Relaxed surfaces of BaTi2O5 (C2)

Miller indices refer to the conventional cell with roughly a = 16.9 Å, b = 3.9 Å, c = 9.4 Å, beta = 103.0°. A slab's termination, or an adsorbate's site, needn't be the most stable one. Unless it was free, the lattice is the bulk crystal's, which may come from another functional.

A (110) slab (9 Ba, 45 O and 18 Ti atoms), relaxed in PBEsol with the first 24 atoms held:
72
Lattice="8.6332 0 0 -2.0627 9.1747 0 0 0 26.7674" pbc="T T F"
Ba -0.312 8.901 11.698
O 1.066 5.943 11.831
O 2.591 3.515 12.055
O 4.056 0.953 12.278
Ti 3.081 5.601 12.269
Ti 4.402 2.634 12.437
O 3.574 7.318 12.488
O 4.8 5.082 12.659
O 6.223 2.483 12.831
Ti 5.462 7.052 13.043
O 5.698 8.979 13.052
Ti 7.932 1.716 13.339
O -1.396 6.3 13.266
O 0.017 3.698 13.482
O 1.244 1.462 13.648
Ti 0.415 6.146 13.701
Ti 1.744 3.181 13.839
O 0.757 7.827 13.877
O 2.23 5.267 14.069
O 3.753 2.838 14.3
Ba 3.054 9.051 14.496
O 5.125 6.964 14.806
Ba 6.279 4.29 14.989
O 7.457 1.621 15.069
Ba 0.897 9.021 7.942
O 2.089 6.322 8.127
O 4.862 1.47 8.153
O 3.542 3.876 8.335
Ti 3.812 5.811 8.627
O 4.548 7.512 8.558
Ti 5.316 3.028 8.757
O 5.703 5.28 8.796
O 0.153 0.004 9.038
O 7.167 2.64 8.988
Ti 6.293 7.21 9.249
O -0.5 6.642 9.294
O 2.141 1.672 9.611
Ti 0.141 1.863 9.552
O 0.912 3.904 9.719
Ti 1.24 6.353 9.841
Ti 2.605 3.389 9.973
O 1.635 8.064 10.088
O 3.13 5.504 10.321
O 4.714 2.974 10.498
Ba 5.987 0.086 10.595
O 5.997 7.204 10.962
O -0.26 1.724 11.232
Ba 7.237 4.506 11.159
O 0.138 5.778 15.602
O 1.673 3.27 15.813
Ba -1.179 8.78 15.771
Ti 2.276 5.435 16.067
O 3.282 0.71 16.244
Ti 3.559 2.428 16.281
O 2.72 7.146 16.283
O 3.966 4.855 16.432
O 5.379 2.455 16.645
Ti 4.64 6.824 16.947
O 4.698 8.787 16.929
O 6.373 6.043 17.093
Ti 6.932 1.394 17.365
Ti -0.385 5.806 17.409
O 0.194 1.5 17.559
Ti 1.031 3.134 17.591
O 1.464 5.082 17.722
O -0.739 3.931 17.971
O 2.792 2.727 18.066
O -0.042 7.383 18.067
Ba 2.225 8.525 18.434
O 4.151 6.617 18.595
Ba 5.21 4.065 18.737
O 6.138 1.46 18.901

A (001) slab (12 Ba, 60 O and 24 Ti atoms), relaxed in PBEsol with the first 54 atoms held:
96
Lattice="7.8096 0 0 -1.9524 8.4096 0 0 0 34.1243" pbc="T T F"
Ba 1.952 2.251 12.333
Ba 5.857 2.251 12.333
O 3.858 0 12.481
O 7.763 0 12.481
Ba 0 6.159 12.629
Ba 3.905 6.159 12.629
O 1.932 4.613 13.588
O 5.837 4.613 13.588
O -0.03 2.177 14.169
O 3.875 2.177 14.169
O 1.892 0.138 14.401
O 5.796 0.138 14.401
Ti 0.096 0.209 14.405
Ti 4.001 0.209 14.405
O 1.902 6.83 15.145
O 5.807 6.83 15.145
Ti 1.924 4.966 15.276
Ti 5.828 4.966 15.276
O -0.033 4.752 15.576
O 3.872 4.752 15.576
Ti -0.045 2.686 15.895
Ti 3.86 2.686 15.895
O 1.916 3.104 16.135
O 5.821 3.104 16.135
O -0.028 0.918 16.392
O 3.877 0.918 16.392
Ba -0.008 7.351 17.062
Ba 3.897 7.351 17.062
O 1.924 5.374 17.732
O 5.829 5.374 17.732
O -0.036 3.188 17.989
O 3.868 3.188 17.989
Ti 1.908 3.606 18.23
Ti 5.812 3.606 18.23
O 1.919 1.54 18.548
O 5.824 1.54 18.548
Ti -0.029 1.326 18.849
Ti 3.876 1.326 18.849
O 1.902 7.872 18.979
O 5.807 7.872 18.979
Ti 2.049 6.083 19.719
Ti 5.953 6.083 19.719
O -0.061 6.154 19.723
O 3.844 6.154 19.723
O 1.922 4.115 19.956
O 5.827 4.115 19.956
O -0.02 1.679 20.536
O 3.885 1.679 20.536
Ba 1.952 0.133 21.496
Ba 5.857 0.133 21.496
O 1.906 6.292 21.643
O 5.81 6.292 21.643
Ba 0 4.042 21.791
Ba 3.905 4.042 21.791
Ba 5.855 0.765 8.152
O 2.038 7.438 8.616
O 5.745 7.432 8.627
O -0.027 5.29 8.844
O 3.879 5.266 8.84
O 5.836 3.6 9.125
Ti 1.911 5.723 9.144
Ti 5.823 5.704 9.138
O 1.922 3.654 9.293
O 3.933 1.581 9.746
Ti -0.003 3.463 9.667
Ti 3.858 3.457 9.662
O -0.105 1.578 9.782
Ti -1.813 8.22 10.522
Ti 1.996 8.224 10.537
O -0.039 8.26 10.63
O 3.829 8.257 10.575
O 1.907 6.211 10.837
O 5.853 6.198 10.829
O -0.038 3.792 11.347
O 3.91 3.786 11.346
O 1.911 2.49 22.77
O 5.868 2.516 22.786
O 3.907 0.077 23.279
O 7.759 0.097 23.304
O 3.869 6.434 23.494
O -0.084 6.451 23.551
Ti 2.094 6.469 23.599
Ti 5.897 6.491 23.59
O 1.837 4.708 24.33
O 5.884 4.717 24.389
Ti 1.949 2.821 24.452
Ti 5.814 2.843 24.468
O 3.874 2.639 24.82
Ti -0.043 0.586 25
Ti 3.879 0.572 24.968
O -0.026 2.69 25.009
O 1.931 1.021 25.278
O 5.82 1.007 25.288
O 1.841 7.25 25.483
O 5.938 7.285 25.523
Ba -0.002 5.529 25.973

A (100) slab (6 Ba, 30 O and 12 Ti atoms), relaxed in PBEsol with the first 21 atoms held:
48
Lattice="3.9048 0 0 0 9.4037 0 0 0 31.3515" pbc="T T F"
Ba 0 6.859 12.159
O 1.924 1.71 12.544
O 1.902 4.559 13.379
Ti 2.049 9.338 13.682
O 3.844 9.349 13.751
Ba 3.897 2.808 14.319
O 1.906 7.51 14.319
O 3.844 5.671 14.886
Ti 2.049 5.682 14.955
O 1.902 1.058 15.258
O 1.924 3.906 16.094
Ba 0 8.161 16.478
O 1.922 6.356 16.819
Ti 1.924 1.605 17.045
O 3.872 1.946 17.185
Ti 1.908 4.789 17.704
O 1.932 0.04 17.769
O 3.868 4.649 18.166
O 1.916 2.861 18.665
Ti 3.86 2.721 19.126
O 3.885 7.47 19.062
O 3.865 7.897 7.901
O 3.865 1.757 7.981
Ba 1.915 6.301 8.257
O 3.868 4.52 8.535
Ti 3.86 0.095 8.692
O 1.911 9.359 9.134
Ti 3.868 3.014 9.362
O 1.916 2.789 9.941
O 3.863 0.867 10.531
O 1.93 5.651 10.83
Ti 1.897 0.804 10.931
O 3.871 3.741 11.391
Ti 1.927 4.037 11.544
O 1.919 8.624 11.84
O 1.919 5.587 19.662
Ti 3.872 5.903 19.777
O 3.869 1.169 19.956
Ba 1.935 8.886 20.296
O 3.878 3.672 20.71
O 3.851 6.469 21.659
O 1.902 1.774 21.831
Ti 0.046 1.873 21.988
Ba 1.935 4.476 22.437
O 3.877 9.218 22.406
Ti 0.023 7.619 23.069
O 3.879 3.035 23.293
O 1.828 7.31 23.528

A (20-1) slab (12 Ba, 60 O and 24 Ti atoms), relaxed in PBEsol with the first 36 atoms held:
96
Lattice="7.8096 0 0 1.9524 11.1146 0 0 0 29.6646" pbc="T T F"
O 1.916 4.769 12.403
O 5.821 4.769 12.403
Ti 3.86 4.335 12.612
Ti 7.765 4.335 12.612
O 3.858 0 12.893
O 7.763 0 12.893
Ti 1.908 6.78 13.175
Ti 5.812 6.78 13.175
O 3.868 6.345 13.384
O 7.773 6.345 13.384
O 1.922 8.491 13.732
O 5.827 8.491 13.732
Ti 4.001 1.704 13.811
Ti 7.906 1.704 13.811
O 1.892 1.661 13.866
O 5.796 1.661 13.866
O 3.877 3.744 14.351
O 7.782 3.744 14.351
Ba 3.905 9.962 14.832
Ba 7.809 9.962 14.832
O 1.919 5.873 15.058
O 5.824 5.873 15.058
Ti 3.876 6 15.405
Ti 7.781 6 15.405
O 3.855 1.302 15.704
O 7.759 1.302 15.704
O 3.885 7.591 16.069
O 7.789 7.591 16.069
Ba 1.944 3.177 16.36
Ba 5.849 3.177 16.36
O 1.932 9.878 16.65
O 5.837 9.878 16.65
O 3.855 5.052 17.015
O 7.759 5.052 17.015
Ti 3.876 0.354 17.314
Ti 7.781 0.354 17.314
O 3.812 10.166 8.014
O 7.787 10.178 8.024
Ba 7.782 3.746 8.085
Ti 5.837 10.543 8.441
Ti 1.925 10.599 8.422
O 7.781 1.176 8.733
O 1.815 6.111 8.887
O 5.932 6.13 8.896
O 3.883 1.023 8.966
O 1.82 3.431 9.625
O 5.93 3.44 9.625
Ba 3.879 7.734 9.572
Ba 7.794 7.779 9.656
O 5.79 9.693 10.032
O 1.902 9.904 10.088
Ti 1.953 5.031 10.304
Ti 5.794 5.039 10.307
O 3.871 5.21 10.745
O 7.779 5.184 10.749
Ba 1.959 1.196 10.87
Ba 5.854 1.194 10.869
O 1.944 7.435 11.46
O 5.803 7.408 11.466
O 3.848 9.471 11.911
O 7.738 9.459 11.91
O 3.875 2.608 12.046
Ti 2.053 9.432 12.008
Ti 5.939 9.414 12.005
O 7.776 2.602 12.051
O 1.915 0.485 17.67
O 5.819 0.48 17.661
Ba 1.966 7.509 17.845
Ba 5.88 7.525 17.848
O 3.882 2.631 18.319
O 7.745 2.613 18.315
O 5.802 4.707 18.778
O 1.87 4.693 18.859
Ti 4.026 4.751 18.94
Ti 7.831 4.762 18.925
O 3.959 9.029 18.986
O 7.886 9.043 18.99
O 3.868 0.079 19.411
O 7.776 0.081 19.418
O 3.773 6.421 19.746
O 7.79 6.43 19.679
Ti 3.846 10.866 19.718
Ti 7.759 10.862 19.698
Ti 3.864 2.092 19.983
Ti 7.739 2.099 19.985
O 1.924 1.606 20.324
O 5.819 1.622 20.302
Ti 4.06 8.218 20.6
Ti 7.845 8.235 20.621
O 3.824 3.754 20.66
O 7.826 3.752 20.668
O 5.818 7.979 20.867
O 1.775 7.847 21.099
O 3.815 9.966 21.261
O 7.724 10.006 21.258
Ba 1.93 5.306 21.425

A (11-1) slab (9 Ba, 45 O and 18 Ti atoms), relaxed in PBEsol with the first 26 atoms held:
72
Lattice="8.6332 0 0 -2.9457 9.7467 0 0 0 27.6176" pbc="T T F"
Ti 3.081 6.316 12.012
Ti 5.462 7.954 12.16
O -0.293 2.444 12.567
O 2.591 4.311 12.628
O 4.8 5.99 12.573
O 0.757 8.992 12.626
Ba 6 0.614 12.719
O -1.396 7.348 12.659
Ti 0.415 7.376 13.119
Ti 4.402 3.649 13.324
O 6.223 3.663 13.745
Ba 1.751 0.683 13.776
O 4.056 2.039 13.832
O 2.23 6.709 13.801
O 5.125 8.56 13.817
O 0.017 5.036 13.871
Ti 1.744 4.699 14.401
Ti -0.701 3.154 14.512
O 1.244 3.042 14.895
O 7.761 1.282 14.993
O 3.753 4.563 14.96
Ba 6.279 6.168 15.028
O 0.183 7.757 15.051
O 2.691 9.28 15.121
Ti 2.198 7.613 15.588
Ti 4.579 9.251 15.736
O 4.773 6.394 7.791
O 2.127 5.204 7.886
Ti 3.731 4.943 8.534
Ti 6.292 6.114 8.816
O -0.5 6.157 8.776
O 1.726 7.704 8.959
O 3.555 3.116 9.068
Ba 3.918 8.875 9.132
O 5.771 4.421 9.18
Ti 1.26 6.1 9.369
O 4.915 0.775 9.704
Ti 5.309 2.487 9.821
O 7.189 2.11 10.025
O 3.137 5.446 10.212
O 5.996 7.211 10.162
Ba -0.144 9.003 10.227
O 0.899 3.708 10.329
Ti 2.594 3.376 10.822
Ti 0.143 1.884 10.991
O 2.123 1.664 11.142
O -2.885 9.704 11.235
O 1.025 6.496 11.345
O 4.699 3.075 11.407
O 3.574 7.983 11.48
Ba -1.312 4.841 11.621
O -2.16 8.752 15.938
O -1.111 3.84 16.044
O 1.656 5.539 16.129
O 3.954 7.303 16.062
Ti -0.52 8.434 16.822
Ti 3.522 4.785 16.932
O 5.297 5.117 17.272
O 1.429 7.954 17.254
Ba 4.996 1.336 17.386
O 3.145 3.183 17.379
O 4.412 9.705 17.423
O 2.557 0.248 17.602
Ba 0.536 2.104 17.584
O -0.878 6.88 17.738
Ti 1 6.027 17.849
Ti 6.831 4.507 18.395
O 2.727 5.832 18.419
O 0.185 4.575 18.462
O 6.671 2.76 18.591
Ba 4.942 7.25 18.742
O 6.249 5.397 19.75

A (201) slab (12 Ba, 60 O and 24 Ti atoms), relaxed in PBEsol with the first 38 atoms held:
96
Lattice="7.8096 0 0 -1.9524 13.9558 0 0 0 26.842" pbc="T T F"
O -0.036 6.401 11.387
O 3.868 6.401 11.387
O 1.902 11.015 11.633
O 5.807 11.015 11.633
Ti 1.908 6.558 11.843
Ti 5.812 6.558 11.843
Ba 1.952 1.795 12.027
Ba 5.857 1.795 12.027
O -0.061 12.8 12.2
O 3.844 12.8 12.2
Ti 2.049 12.85 12.249
Ti 5.953 12.85 12.249
O -0.02 3.591 12.318
O 3.885 3.591 12.318
O 1.924 8.219 12.629
O 5.829 8.219 12.629
O -0.03 0.534 13.362
O 3.875 0.534 13.362
Ba -0.008 10.15 13.421
Ba 3.897 10.15 13.421
O 1.922 5.809 13.48
O 5.827 5.809 13.48
O 1.924 12.08 14.213
O 5.829 12.08 14.213
O 1.932 2.752 14.524
O 5.837 2.752 14.524
Ti 2.049 7.449 14.593
Ti 5.953 7.449 14.593
O -0.061 7.499 14.642
O 3.844 7.499 14.642
Ba 0 4.549 14.815
Ba 3.905 4.549 14.815
Ti 1.908 13.741 14.999
Ti 5.812 13.741 14.999
O 1.902 9.284 15.209
O 5.807 9.284 15.209
O -0.036 13.899 15.455
O 3.868 13.899 15.455
O -0.006 0.112 7.908
O 3.851 0.109 7.908
Ba 5.824 4.446 8.05
O -0.23 6.35 8.454
O 4.062 6.344 8.457
O 1.929 10.808 8.861
O 5.819 10.804 8.856
Ba 3.885 12.613 8.931
Ba -0.022 12.586 8.967
Ti 0.001 1.239 9.216
Ti 3.87 1.238 9.214
O 5.821 1.372 9.338
O 1.918 1.358 9.436
O -0.101 3.245 9.44
O 3.935 3.247 9.438
Ti 3.871 7.447 9.729
Ti -0.047 7.451 9.729
O 1.914 7.681 9.953
O 5.819 7.737 10.036
O -0.034 9.374 10.188
O 3.864 9.368 10.198
Ti 1.918 9.808 10.242
Ti 5.817 9.813 10.245
O 3.88 0.017 10.697
O 7.749 0.017 10.697
O 5.825 4.908 10.654
Ti 0.013 4.418 10.792
Ti 3.834 4.418 10.793
O 1.921 4.861 10.762
Ti 1.965 1.926 16.05
Ti 5.786 1.925 16.049
O 3.873 1.483 16.08
O 1.892 6.327 16.143
O 5.832 6.325 16.146
O -0.032 1.435 16.187
Ti 1.913 10.491 16.6
Ti 5.823 10.487 16.596
O -0.034 10.931 16.644
O 3.864 10.926 16.654
O 5.819 12.562 16.806
O 1.914 12.618 16.889
Ti 3.872 12.849 17.113
Ti -0.046 12.852 17.113
O 1.851 3.099 17.403
O 5.887 3.095 17.404
O 3.871 4.985 17.406
O -0.036 4.972 17.503
Ti 1.953 5.105 17.626
Ti 5.822 5.105 17.628
Ba -0.022 7.686 17.912
Ba 3.886 7.713 17.875
O 1.915 9.492 17.981
O 5.834 9.495 17.986
O -0.23 13.953 18.387
O 4.063 13.951 18.386
Ba -0.034 1.897 18.792
O 1.947 6.233 18.933
O 5.804 6.232 18.935

A (31-1) slab (12 Ba, 60 O and 24 Ti atoms), relaxed in PBEsol with the first 42 atoms held:
96
Lattice="10.2483 0 0 -3.9693 9.3766 0 0 0 29.1837" pbc="T T F"
Ti 6.332 5.025 12.243
O 6.742 6.777 12.172
O 3.621 7.39 12.262
O 5.916 2.919 12.415
Ti 3.336 5.697 12.416
O 3.001 3.247 12.711
Ti 2.348 1.241 12.837
Ba 1.225 8.484 12.775
Ba 0.252 4.006 13.046
O -1.711 8.687 13.015
O 7.774 4.757 13.35
Ba 5.548 8.907 13.33
Ti -1.964 6.807 13.423
Ti 7.439 2.307 13.643
O 4.868 5.082 13.632
O 7.144 0.617 13.812
Ti 4.462 2.973 13.791
O 4.035 1.227 13.885
O 1.264 1.541 14.239
O 2.399 5.769 14.162
O -0.413 6.275 14.461
O 8.981 2.402 14.695
O -2.932 7.133 14.9
O 6.15 2.915 15.022
O 4.51 7.458 15.303
Ti 4.1 5.707 15.374
O 1.39 8.071 15.393
O 3.684 3.6 15.546
Ti 1.105 6.378 15.547
O 0.769 3.928 15.842
Ba -1.007 9.165 15.906
Ti 0.116 1.922 15.968
O -3.943 9.368 16.146
Ba -1.98 4.687 16.177
Ba 7.286 0.211 16.461
O 5.542 5.438 16.48
Ti 6.053 7.488 16.553
Ti 5.207 2.988 16.774
O 2.637 5.763 16.763
O 4.912 1.298 16.943
Ti 2.23 3.654 16.922
O 1.803 1.908 17.016
O 7.119 4.378 7.928
O 4.008 5.021 8.446
Ti 8.421 4.117 9.063
Ti 5.632 5.02 9.087
O -0.892 5.752 9.07
O 6.045 6.71 9.075
O 7.994 2.199 9.336
O 5.243 2.289 9.467
O -0.007 3.269 9.503
O 0.861 8.013 9.471
Ba 3.806 7.634 9.587
Ti 4.839 0.521 9.855
Ba 2.726 3.348 9.93
O 9.614 0.057 9.954
Ti 0.373 6.356 10.217
Ba -2.453 8.114 10.172
Ti -0.571 1.75 10.452
O 7.16 4.334 10.509
Ti 6.782 2.324 10.69
O 6.335 0.469 10.853
O 3.47 0.719 10.901
O 4.683 5.104 11.026
O 1.868 5.562 11.042
O 0.991 1.635 11.495
O -0.607 6.626 11.634
O 8.42 2.141 11.849
O 0.061 6.525 17.13
O 9.238 2.212 17.267
O -2.668 7.055 17.479
O 6.769 3.167 17.75
O 4.971 7.866 17.923
O 3.877 3.555 18.091
O 2.16 8.231 18.421
O 1.387 4.332 18.549
Ti 1.901 6.491 18.542
Ti -1.063 6.928 18.629
O -1.105 8.638 18.987
Ti 7.937 2.448 19.196
Ba 0.613 0.547 19.321
O 7.844 0.603 19.27
O -1.688 5.295 19.393
Ti 4.055 8.085 19.508
O 3.353 6.258 19.602
O 0.483 6.497 19.731
Ba 4.805 1.059 19.788
Ba 5.903 5.216 19.789
O -0.635 2.815 19.915
Ti 0.086 4.499 19.937
O 2.5 1.926 20.082
Ti 2.806 3.651 20.081
O 6.826 2.834 20.416
O 5.416 7.932 20.536
O 4.301 3.726 20.913
O 1.333 4.319 21.156
